Relaxed structures from a DFT study of Ru(cymene)(chd) adsorbed on Ru(0001) precovered with 5.7 NH per nm²

They can include metastable forms and reference structures, such as a clean host or a free molecule. Learned potentials proposed many of the starting structures, and made any amorphous part.

A slab (C16H31N9Ru101), relaxed in rev-vdW-DF2 with the first 50 atoms held:
157
Lattice="13.5531 0 0 -6.7765 11.7373 0 0 0 27.5" pbc="T T F"
Ru 0 1.565 6
Ru 2.711 1.565 6
Ru 5.421 1.565 6
Ru 8.132 1.565 6
Ru 10.842 1.565 6
Ru -1.355 3.912 6
Ru 1.355 3.912 6
Ru 4.066 3.912 6
Ru 6.777 3.912 6
Ru 9.487 3.912 6
Ru -2.711 6.26 6
Ru 0 6.26 6
Ru 2.711 6.26 6
Ru 5.421 6.26 6
Ru 8.132 6.26 6
Ru -4.066 8.607 6
Ru -1.355 8.607 6
Ru 1.355 8.607 6
Ru 4.066 8.607 6
Ru 6.776 8.607 6
Ru -5.421 10.955 6
Ru -2.711 10.955 6
Ru 0 10.955 6
Ru 2.711 10.955 6
Ru 5.421 10.955 6
Ru 1.355 0.782 8.138
Ru 4.066 0.782 8.138
Ru 6.777 0.782 8.138
Ru 9.487 0.782 8.138
Ru 12.198 0.782 8.138
Ru 0 3.13 8.138
Ru 2.711 3.13 8.138
Ru 5.421 3.13 8.138
Ru 8.132 3.13 8.138
Ru 10.843 3.13 8.138
Ru -1.355 5.477 8.138
Ru 1.355 5.477 8.138
Ru 4.066 5.477 8.138
Ru 6.777 5.477 8.138
Ru 9.487 5.477 8.138
Ru -2.711 7.825 8.138
Ru 0 7.825 8.138
Ru 2.711 7.825 8.138
Ru 5.421 7.825 8.138
Ru 8.132 7.825 8.138
Ru -4.066 10.172 8.138
Ru -1.355 10.172 8.138
Ru 1.355 10.172 8.138
Ru 4.066 10.172 8.138
Ru 6.777 10.172 8.138
Ru -0.01 1.548 10.289
Ru 2.726 1.561 10.259
Ru 5.394 1.554 10.286
Ru 8.156 1.559 10.285
Ru 10.842 1.553 10.261
Ru -1.364 3.925 10.281
Ru 1.372 3.925 10.291
Ru 4.061 3.911 10.268
Ru 6.778 3.929 10.262
Ru 9.498 3.911 10.269
Ru -2.7 6.241 10.286
Ru 2.703 6.241 10.282
Ru 0.003 6.258 10.251
Ru 5.436 6.255 10.269
Ru 8.123 6.253 10.268
Ru -4.073 8.612 10.28
Ru -1.334 8.615 10.296
Ru 1.341 8.609 10.284
Ru 4.079 8.627 10.288
Ru 6.788 8.612 10.27
Ru -5.415 10.949 10.282
Ru 0.001 10.936 10.279
Ru -2.705 10.961 10.259
Ru 2.723 10.96 10.266
Ru 5.415 10.958 10.256
Ru 6.776 0.785 12.312
Ru -0.007 3.117 12.315
Ru -2.712 7.823 12.318
Ru 2.727 7.836 12.314
Ru 1.324 0.796 12.381
Ru 5.437 3.098 12.368
Ru 8.116 3.101 12.366
Ru 2.712 3.197 12.413
Ru 10.842 3.198 12.409
Ru -1.429 5.422 12.404
Ru 1.432 5.431 12.415
Ru 3.987 5.468 12.406
Ru 9.569 5.455 12.399
Ru 5.401 7.832 12.368
Ru 0.007 7.913 12.408
Ru 8.16 7.905 12.407
Ru -4.129 10.107 12.411
Ru -1.283 10.133 12.41
Ru 1.292 10.133 12.41
Ru 6.84 10.136 12.407
Ru 4.084 0.816 12.489
Ru 9.448 0.82 12.487
Ru 12.264 0.799 12.496
Ru 4.079 10.113 12.49
Ru 6.771 5.458 12.572
N -0.008 6.266 13.544
N 8.28 6.342 13.648
N -2.696 10.86 13.614
N 2.635 1.636 13.656
N 10.861 1.669 13.674
N 6.779 3.745 13.707
N 5.28 6.332 13.677
N 2.622 10.904 13.662
N 5.524 10.891 13.683
H -0.092 6.262 14.58
H -2.724 10.813 14.64
H 2.6 1.625 14.682
H 10.86 1.647 14.7
H 6.779 3.705 14.733
H 5.265 6.359 14.702
H 8.331 6.387 14.673
H -2.516 7.017 14.701
H 2.625 10.904 14.689
H 5.533 10.891 14.71
H 0.114 4.063 15.113
H 2.071 5.323 15.109
H -0.499 8.459 15.429
H 3.493 7.177 15.804
C -2.359 7.312 15.75
H 4.243 4.676 16.026
H 1.8 7.602 16.13
H 11.524 3.4 16.189
C -0.065 4.328 16.163
C 2.216 5.463 16.198
C -1.23 8.09 16.157
C 2.616 6.923 16.421
H 3.034 3.45 16.455
C 3.333 4.497 16.621
H 9.651 6.057 16.587
C -1.273 3.919 16.783
C -3.162 6.83 16.837
C 0.915 5.08 16.873
Ru -1.123 6.132 17.045
H 2.876 7.125 17.472
C -1.117 8.238 17.58
H 3.579 4.617 17.688
H -4.393 8.407 17.656
C -3.553 7.758 17.973
H -0.172 8.652 17.952
H 9.919 3.722 18.067
C -1.541 4.236 18.149
C 0.617 5.44 18.215
H -2.555 9.681 18.304
C -2.34 8.6 18.408
C 10.734 3.791 18.802
H 1.308 6.076 18.77
H -3.931 7.157 18.816
C -0.578 4.995 18.864
H 10.862 2.795 19.257
H -2.116 8.435 19.474
H 10.428 4.488 19.594
H -0.776 5.287 19.897

A slab (C16H31N9Ru101), relaxed in rev-vdW-DF2 with the first 50 atoms held:
157
Lattice="13.5531 0 0 -6.7765 11.7373 0 0 0 27.5" pbc="T T F"
Ru 0 1.565 6
Ru 2.711 1.565 6
Ru 5.421 1.565 6
Ru 8.132 1.565 6
Ru 10.842 1.565 6
Ru -1.355 3.912 6
Ru 1.355 3.912 6
Ru 4.066 3.912 6
Ru 6.777 3.912 6
Ru 9.487 3.912 6
Ru -2.711 6.26 6
Ru 0 6.26 6
Ru 2.711 6.26 6
Ru 5.421 6.26 6
Ru 8.132 6.26 6
Ru -4.066 8.607 6
Ru -1.355 8.607 6
Ru 1.355 8.607 6
Ru 4.066 8.607 6
Ru 6.776 8.607 6
Ru -5.421 10.955 6
Ru -2.711 10.955 6
Ru 0 10.955 6
Ru 2.711 10.955 6
Ru 5.421 10.955 6
Ru 1.355 0.782 8.138
Ru 4.066 0.782 8.138
Ru 6.777 0.782 8.138
Ru 9.487 0.782 8.138
Ru 12.198 0.782 8.138
Ru 0 3.13 8.138
Ru 2.711 3.13 8.138
Ru 5.421 3.13 8.138
Ru 8.132 3.13 8.138
Ru 10.843 3.13 8.138
Ru -1.355 5.477 8.138
Ru 1.355 5.477 8.138
Ru 4.066 5.477 8.138
Ru 6.777 5.477 8.138
Ru 9.487 5.477 8.138
Ru -2.711 7.825 8.138
Ru 0 7.825 8.138
Ru 2.711 7.825 8.138
Ru 5.421 7.825 8.138
Ru 8.132 7.825 8.138
Ru -4.066 10.172 8.138
Ru -1.355 10.172 8.138
Ru 1.355 10.172 8.138
Ru 4.066 10.172 8.138
Ru 6.777 10.172 8.138
Ru 8.131 6.238 10.242
Ru 0.004 6.255 10.244
Ru -2.697 10.969 10.244
Ru -0.011 1.543 10.282
Ru 2.731 1.546 10.287
Ru 5.41 1.568 10.253
Ru 8.15 1.552 10.29
Ru 10.849 1.557 10.266
Ru -1.358 3.921 10.278
Ru 1.36 3.927 10.27
Ru 4.069 3.915 10.256
Ru 6.762 3.934 10.298
Ru 9.506 3.92 10.273
Ru -2.709 6.242 10.285
Ru 2.705 6.246 10.285
Ru 5.437 6.251 10.254
Ru -4.071 8.617 10.29
Ru -1.337 8.609 10.284
Ru 1.339 8.61 10.286
Ru 4.077 8.631 10.283
Ru 6.781 8.602 10.291
Ru 0.003 10.949 10.285
Ru -5.417 10.951 10.283
Ru 2.719 10.959 10.265
Ru 5.396 10.965 10.251
Ru 1.373 0.868 12.339
Ru 0.043 3.086 12.321
Ru 2.665 3.146 12.332
Ru 8.135 3.136 12.314
Ru -2.677 7.803 12.319
Ru 2.719 7.836 12.312
Ru 6.809 0.804 12.377
Ru 5.425 3.136 12.38
Ru 10.844 3.205 12.399
Ru -1.433 5.428 12.402
Ru 1.447 5.419 12.397
Ru 4.02 5.443 12.405
Ru 9.555 5.441 12.405
Ru 5.364 7.814 12.386
Ru 0.006 7.91 12.418
Ru -1.298 10.109 12.406
Ru 1.284 10.131 12.413
Ru 4.059 0.799 12.489
Ru 9.431 0.799 12.486
Ru 12.254 0.801 12.486
Ru 6.757 5.449 12.49
Ru 8.167 7.887 12.463
Ru -4.115 10.14 12.465
Ru 4.102 10.107 12.497
Ru 6.835 10.131 12.479
N 0.011 6.234 13.53
N 8.218 6.237 13.648
N -2.683 10.881 13.649
N 5.5 1.624 13.67
N 10.841 1.678 13.655
N 5.32 6.272 13.675
N 2.627 10.882 13.659
N 5.496 10.932 13.705
N -5.404 9.376 13.808
H 0.037 6.148 14.562
H 5.528 1.619 14.695
H 10.861 1.697 14.682
H 5.306 6.289 14.701
H 8.229 6.255 14.674
H -2.667 10.881 14.675
H 2.627 10.883 14.686
H 5.491 10.938 14.732
H 0.12 3.637 14.805
H -5.407 9.382 14.835
H -1.811 5.229 15.209
H -0.319 8.314 15.153
H 1.744 7.218 15.305
C -0.363 3.741 15.788
H -2.562 8.936 15.779
H -0.539 10.625 15.893
C -1.474 4.612 16.054
C -0.494 8.472 16.234
C 1.529 6.946 16.344
H -2.305 7.261 16.325
H 10.293 3.446 16.397
H 1.056 10.006 16.369
H 3.198 5.554 16.461
C -1.995 8.304 16.482
C -0.026 9.901 16.547
H 1.072 2.488 16.901
C 0.167 3.101 16.947
C 10.951 4.142 16.956
C 2.364 6.008 17.004
C 0.374 7.478 16.981
H 10.317 5.003 17.224
Ru 0.291 5.221 17.196
H -2.279 8.6 17.505
H -0.227 10.164 17.598
C -0.512 3.461 18.163
C 11.523 3.477 18.22
H 11.139 2.444 18.334
C 0.116 7.121 18.341
H 3.519 4.015 18.401
C 2.14 5.672 18.373
H -0.758 7.511 18.861
C 1.004 6.24 19.017
H -0.023 3.16 19.098
H 11.204 4.022 19.122
C 3.049 4.722 19.099
H 3.854 5.268 19.618
H 2.499 4.145 19.856
H 0.775 5.939 20.041

A slab (C16H31N9Ru101), relaxed in rev-vdW-DF2 with the first 50 atoms held:
157
Lattice="13.5531 0 0 -6.7765 11.7373 0 0 0 27.5" pbc="T T F"
Ru 0 1.565 6
Ru 2.711 1.565 6
Ru 5.421 1.565 6
Ru 8.132 1.565 6
Ru 10.842 1.565 6
Ru -1.355 3.912 6
Ru 1.355 3.912 6
Ru 4.066 3.912 6
Ru 6.777 3.912 6
Ru 9.487 3.912 6
Ru -2.711 6.26 6
Ru 0 6.26 6
Ru 2.711 6.26 6
Ru 5.421 6.26 6
Ru 8.132 6.26 6
Ru -4.066 8.607 6
Ru -1.355 8.607 6
Ru 1.355 8.607 6
Ru 4.066 8.607 6
Ru 6.776 8.607 6
Ru -5.421 10.955 6
Ru -2.711 10.955 6
Ru 0 10.955 6
Ru 2.711 10.955 6
Ru 5.421 10.955 6
Ru 1.355 0.782 8.138
Ru 4.066 0.782 8.138
Ru 6.777 0.782 8.138
Ru 9.487 0.782 8.138
Ru 12.198 0.782 8.138
Ru 0 3.13 8.138
Ru 2.711 3.13 8.138
Ru 5.421 3.13 8.138
Ru 8.132 3.13 8.138
Ru 10.843 3.13 8.138
Ru -1.355 5.477 8.138
Ru 1.355 5.477 8.138
Ru 4.066 5.477 8.138
Ru 6.777 5.477 8.138
Ru 9.487 5.477 8.138
Ru -2.711 7.825 8.138
Ru 0 7.825 8.138
Ru 2.711 7.825 8.138
Ru 5.421 7.825 8.138
Ru 8.132 7.825 8.138
Ru -4.066 10.172 8.138
Ru -1.355 10.172 8.138
Ru 1.355 10.172 8.138
Ru 4.066 10.172 8.138
Ru 6.777 10.172 8.138
Ru 5.41 1.563 10.249
Ru 1.364 3.924 10.25
Ru 4.069 3.912 10.243
Ru -0.016 1.555 10.285
Ru 2.733 1.561 10.295
Ru 8.15 1.552 10.288
Ru 10.848 1.55 10.264
Ru -1.354 3.912 10.281
Ru 6.773 3.931 10.293
Ru 9.503 3.922 10.279
Ru -2.715 6.241 10.29
Ru 2.697 6.24 10.299
Ru 5.43 6.247 10.252
Ru 0.012 6.258 10.257
Ru 8.129 6.251 10.259
Ru -4.073 8.62 10.289
Ru -1.337 8.609 10.286
Ru 1.344 8.611 10.274
Ru 4.071 8.626 10.286
Ru 6.783 8.606 10.283
Ru -5.416 10.935 10.28
Ru -2.714 10.962 10.257
Ru 0.003 10.952 10.279
Ru 2.722 10.964 10.263
Ru 5.413 10.956 10.263
Ru 1.363 0.777 12.314
Ru 8.134 3.138 12.315
Ru -2.709 7.825 12.32
Ru 2.706 7.818 12.316
Ru 6.806 0.809 12.378
Ru 0.015 3.088 12.377
Ru 2.716 3.139 12.368
Ru 5.415 3.121 12.374
Ru 10.849 3.201 12.411
Ru -1.44 5.448 12.398
Ru 9.562 5.429 12.415
Ru 4.079 5.471 12.379
Ru 5.385 7.835 12.379
Ru 0.005 7.915 12.4
Ru 8.156 7.908 12.405
Ru -4.141 10.126 12.418
Ru -1.293 10.117 12.395
Ru 1.292 10.138 12.404
Ru 6.842 10.129 12.408
Ru 4.064 0.823 12.493
Ru 9.424 0.794 12.496
Ru 12.244 0.829 12.492
Ru 1.39 5.46 12.499
Ru 6.747 5.451 12.491
Ru 4.086 10.108 12.491
N -0.09 6.334 13.594
N 8.22 6.29 13.61
N -2.726 10.864 13.607
N 5.508 1.62 13.687
N 10.82 1.672 13.673
N 1.375 3.795 13.686
N 5.338 6.304 13.687
N 2.627 10.874 13.673
N 5.531 10.916 13.67
H 8.234 6.345 14.636
H -0.211 6.391 14.619
H -2.513 7.252 14.613
H -2.691 10.805 14.632
H 5.533 1.615 14.712
H 10.824 1.673 14.699
H 1.403 3.732 14.709
H 5.349 6.339 14.713
H 2.622 10.871 14.699
H 5.532 10.912 14.696
H -0.662 8.975 15.168
H 1.748 5.932 15.35
C -2.493 7.806 15.568
H 3.287 7.765 15.604
H -0.188 4.582 15.829
C -1.457 8.741 15.885
H 1.66 8.356 16.012
H 3.945 5.315 16.232
C 2.466 7.678 16.335
C 1.972 6.23 16.39
H 9.493 6.673 16.525
C -3.389 7.533 16.653
C -0.292 5.109 16.783
H 2.718 4.239 16.933
C 3.07 5.282 16.899
H -4.764 9.177 16.907
H -2.231 4.206 17.178
C 0.708 6.035 17.205
Ru -1.343 7.055 17.199
C -1.512 9.225 17.235
H 2.847 8.022 17.31
C -3.955 8.677 17.475
H -3.087 10.691 17.471
C -1.458 4.877 17.56
H -0.636 9.784 17.585
C -2.836 9.673 17.833
H 3.392 5.562 17.915
C 0.472 6.733 18.422
H -4.422 8.274 18.389
H 1.175 7.502 18.747
C -1.656 5.537 18.814
H -2.728 9.759 18.926
H 9.805 5.052 18.995
C -0.674 6.463 19.236
C -2.882 5.263 19.637
H -0.82 7.02 20.163
H 10.829 4.386 20.286
H -3.128 6.12 20.279

A slab (C16H31N9Ru101), relaxed in rev-vdW-DF2 with the first 50 atoms held:
157
Lattice="13.5531 0 0 -6.7765 11.7373 0 0 0 27.5" pbc="T T F"
Ru 0 1.565 6
Ru 2.711 1.565 6
Ru 5.421 1.565 6
Ru 8.132 1.565 6
Ru 10.842 1.565 6
Ru -1.355 3.912 6
Ru 1.355 3.912 6
Ru 4.066 3.912 6
Ru 6.777 3.912 6
Ru 9.487 3.912 6
Ru -2.711 6.26 6
Ru 0 6.26 6
Ru 2.711 6.26 6
Ru 5.421 6.26 6
Ru 8.132 6.26 6
Ru -4.066 8.607 6
Ru -1.355 8.607 6
Ru 1.355 8.607 6
Ru 4.066 8.607 6
Ru 6.776 8.607 6
Ru -5.421 10.955 6
Ru -2.711 10.955 6
Ru 0 10.955 6
Ru 2.711 10.955 6
Ru 5.421 10.955 6
Ru 1.355 0.782 8.138
Ru 4.066 0.782 8.138
Ru 6.777 0.782 8.138
Ru 9.487 0.782 8.138
Ru 12.198 0.782 8.138
Ru 0 3.13 8.138
Ru 2.711 3.13 8.138
Ru 5.421 3.13 8.138
Ru 8.132 3.13 8.138
Ru 10.843 3.13 8.138
Ru -1.355 5.477 8.138
Ru 1.355 5.477 8.138
Ru 4.066 5.477 8.138
Ru 6.777 5.477 8.138
Ru 9.487 5.477 8.138
Ru -2.711 7.825 8.138
Ru 0 7.825 8.138
Ru 2.711 7.825 8.138
Ru 5.421 7.825 8.138
Ru 8.132 7.825 8.138
Ru -4.066 10.172 8.138
Ru -1.355 10.172 8.138
Ru 1.355 10.172 8.138
Ru 4.066 10.172 8.138
Ru 6.777 10.172 8.138
Ru -1.373 3.922 10.248
Ru 4.084 3.921 10.228
Ru 6.777 3.896 10.242
Ru -4.037 8.617 10.227
Ru 4.052 8.616 10.22
Ru -5.416 10.931 10.233
Ru 5.422 10.943 10.249
Ru 0.006 1.57 10.286
Ru 2.72 1.563 10.298
Ru 5.425 1.571 10.283
Ru 8.131 1.557 10.28
Ru 10.84 1.573 10.266
Ru 1.36 3.902 10.284
Ru 9.488 3.893 10.259
Ru -2.701 6.275 10.261
Ru -0.007 6.253 10.265
Ru 2.729 6.271 10.264
Ru 5.406 6.273 10.272
Ru 8.141 6.269 10.26
Ru -1.352 8.612 10.28
Ru 1.362 8.613 10.294
Ru 6.776 8.612 10.297
Ru -2.728 10.938 10.299
Ru 2.702 10.944 10.288
Ru -0.001 10.957 10.271
Ru 4.111 0.751 12.338
Ru 1.375 5.569 12.318
Ru 0.004 7.774 12.324
Ru 12.149 0.729 12.37
Ru 6.779 0.808 12.387
Ru 9.508 0.751 12.377
Ru 5.452 3.135 12.365
Ru 8.081 3.145 12.368
Ru 4.037 5.43 12.37
Ru 9.493 5.447 12.35
Ru -1.333 5.533 12.383
Ru 6.784 5.543 12.354
Ru -2.692 7.786 12.374
Ru 2.702 7.782 12.395
Ru -1.346 10.183 12.394
Ru 1.35 10.19 12.384
Ru 4.103 10.161 12.378
Ru 6.777 10.256 12.366
Ru 1.355 0.835 12.485
Ru 0.082 3.119 12.471
Ru 2.678 3.102 12.481
Ru 5.473 7.79 12.47
Ru 8.084 7.76 12.458
Ru -4.075 10.178 12.478
Ru 10.841 3.119 12.58
N 4.045 8.61 13.649
N 10.852 1.417 13.72
N 4.108 3.902 13.664
N -1.249 4.022 13.677
N 9.349 3.977 13.691
N -4.027 8.528 13.655
N -5.465 10.985 13.704
N 1.374 2.35 13.805
N 6.779 6.968 13.781
H 0.052 7.449 14.277
H 6.83 2.876 14.599
H 10.907 1.407 14.747
H 4.113 3.912 14.691
H -1.226 4.039 14.704
H 9.331 3.991 14.718
H -4.106 8.513 14.681
H 4.083 8.608 14.675
C -1.259 10.187 14.743
H -5.483 10.975 14.731
C -1.28 11.643 14.679
H 4.519 0.402 14.768
H 1.368 2.346 14.831
H 6.791 6.963 14.806
C 6.689 0.707 14.914
H -2.205 9.68 14.913
C 1.207 10.271 14.933
C -0.007 9.495 15.018
C 1.149 11.711 15.039
H 8.852 0.526 15.204
H -2.11 7.533 15.229
H 2.162 9.798 15.153
H 2.161 7.619 15.306
C 0.018 8.004 15.276
C 6.599 2.141 15.389
H 5.582 2.354 15.751
C -1.259 7.468 15.925
C 1.291 7.522 15.973
H 7.301 2.301 16.223
H -1.127 6.4 16.16
H 1.196 6.453 16.213
Ru -0.2 10.997 16.622
H -1.497 8.008 16.852
H 1.482 8.076 16.904
H 5.089 1.367 17.772
C 5.491 0.398 18.092
H -3.185 11.155 18.206
C 6.892 0.369 18.413
H 7.532 1.256 18.416
H 0.09 8.726 18.371
C -0.306 9.744 18.417
C 0.657 10.793 18.564
H -2.329 9.069 18.737
H 1.731 10.627 18.688
C -2.276 11.251 18.824
C -1.661 9.868 19.096
H -2.596 11.736 19.767
H -1.543 9.7 20.183

A slab (C16H31N9Ru101), relaxed in rev-vdW-DF2 with the first 50 atoms held:
157
Lattice="13.5531 0 0 -6.7765 11.7373 0 0 0 27.5" pbc="T T F"
Ru 0 1.565 6
Ru 2.711 1.565 6
Ru 5.421 1.565 6
Ru 8.132 1.565 6
Ru 10.842 1.565 6
Ru -1.355 3.912 6
Ru 1.355 3.912 6
Ru 4.066 3.912 6
Ru 6.777 3.912 6
Ru 9.487 3.912 6
Ru -2.711 6.26 6
Ru 0 6.26 6
Ru 2.711 6.26 6
Ru 5.421 6.26 6
Ru 8.132 6.26 6
Ru -4.066 8.607 6
Ru -1.355 8.607 6
Ru 1.355 8.607 6
Ru 4.066 8.607 6
Ru 6.776 8.607 6
Ru -5.421 10.955 6
Ru -2.711 10.955 6
Ru 0 10.955 6
Ru 2.711 10.955 6
Ru 5.421 10.955 6
Ru 1.355 0.782 8.138
Ru 4.066 0.782 8.138
Ru 6.777 0.782 8.138
Ru 9.487 0.782 8.138
Ru 12.198 0.782 8.138
Ru 0 3.13 8.138
Ru 2.711 3.13 8.138
Ru 5.421 3.13 8.138
Ru 8.132 3.13 8.138
Ru 10.843 3.13 8.138
Ru -1.355 5.477 8.138
Ru 1.355 5.477 8.138
Ru 4.066 5.477 8.138
Ru 6.777 5.477 8.138
Ru 9.487 5.477 8.138
Ru -2.711 7.825 8.138
Ru 0 7.825 8.138
Ru 2.711 7.825 8.138
Ru 5.421 7.825 8.138
Ru 8.132 7.825 8.138
Ru -4.066 10.172 8.138
Ru -1.355 10.172 8.138
Ru 1.355 10.172 8.138
Ru 4.066 10.172 8.138
Ru 6.777 10.172 8.138
Ru 5.411 1.562 10.249
Ru 1.365 3.921 10.244
Ru 4.068 3.909 10.242
Ru 5.433 6.248 10.249
Ru -0.015 1.554 10.284
Ru 2.733 1.56 10.296
Ru 8.149 1.552 10.288
Ru 10.848 1.551 10.264
Ru -1.354 3.913 10.281
Ru 6.773 3.931 10.293
Ru 9.502 3.924 10.278
Ru -2.715 6.243 10.289
Ru 2.7 6.243 10.289
Ru 0.009 6.26 10.256
Ru 8.13 6.251 10.26
Ru -4.073 8.619 10.288
Ru -1.335 8.609 10.291
Ru 1.341 8.611 10.28
Ru 4.071 8.627 10.285
Ru 6.783 8.606 10.284
Ru -5.416 10.934 10.28
Ru -2.712 10.961 10.259
Ru 0.002 10.95 10.285
Ru 2.721 10.962 10.265
Ru 5.413 10.955 10.264
Ru 1.365 0.774 12.316
Ru 8.134 3.14 12.315
Ru -2.708 7.824 12.315
Ru 2.708 7.819 12.312
Ru 6.807 0.809 12.379
Ru 0.006 3.086 12.373
Ru 2.72 3.136 12.372
Ru 5.414 3.121 12.373
Ru 10.848 3.201 12.404
Ru 9.568 5.43 12.419
Ru -1.436 5.455 12.405
Ru 4.083 5.473 12.365
Ru 5.383 7.833 12.38
Ru 0.006 7.912 12.426
Ru 8.16 7.908 12.409
Ru -4.139 10.125 12.419
Ru -1.291 10.108 12.411
Ru 1.291 10.138 12.412
Ru 6.843 10.13 12.41
Ru 4.065 0.824 12.494
Ru 9.429 0.803 12.494
Ru 12.246 0.83 12.494
Ru 1.388 5.461 12.458
Ru 6.744 5.451 12.492
Ru 4.092 10.109 12.491
N -0.061 6.31 13.605
N 8.22 6.287 13.61
N -2.727 10.865 13.613
N 5.511 1.621 13.69
N 10.826 1.679 13.674
N 1.362 3.814 13.652
N 5.33 6.3 13.689
N 2.633 10.886 13.663
N 5.533 10.918 13.673
H -0.054 6.244 14.633
H 8.231 6.324 14.636
H -2.707 10.836 14.638
H 5.546 1.616 14.715
H 10.841 1.701 14.701
H 1.327 3.861 14.688
H 5.312 6.328 14.715
H 2.631 10.891 14.689
H 5.533 10.915 14.7
H 2.3 6.585 15.04
H -0.981 4.194 15.088
H 3.462 4.403 15.252
H 0.294 2.14 15.979
C 2.411 6.139 16.036
H 0.614 8.069 16.003
H 2.907 9.002 16.018
C -0.786 4.059 16.158
C 3.069 4.889 16.153
H 3.81 2.357 16.617
C -0.094 2.911 16.653
H 1.734 10.191 16.668
H -1.483 5.991 16.794
C 2.215 9.216 16.849
C 1.147 8.115 16.972
Ru 1.04 4.675 17.139
C -1.115 5.025 17.165
C 1.835 6.777 17.166
C 3.227 4.266 17.423
C 3.926 2.94 17.544
H 5.005 3.079 17.725
H 2.804 9.292 17.777
H -0.422 9.372 17.777
C 0.136 2.944 18.07
C 0.131 8.464 18.059
H -0.593 7.652 18.212
H 10.754 4.361 18.342
H 3.522 2.349 18.377
H 0.829 2.191 18.466
C -1.723 4.579 18.484
C 2.022 6.176 18.454
C 2.709 4.942 18.568
C -0.979 3.344 19.022
H 0.626 8.67 19.022
H 11.878 2.495 19.164
H -1.672 5.408 19.208
H 1.598 6.637 19.345
H 2.787 4.465 19.547
H -0.546 3.554 20.013
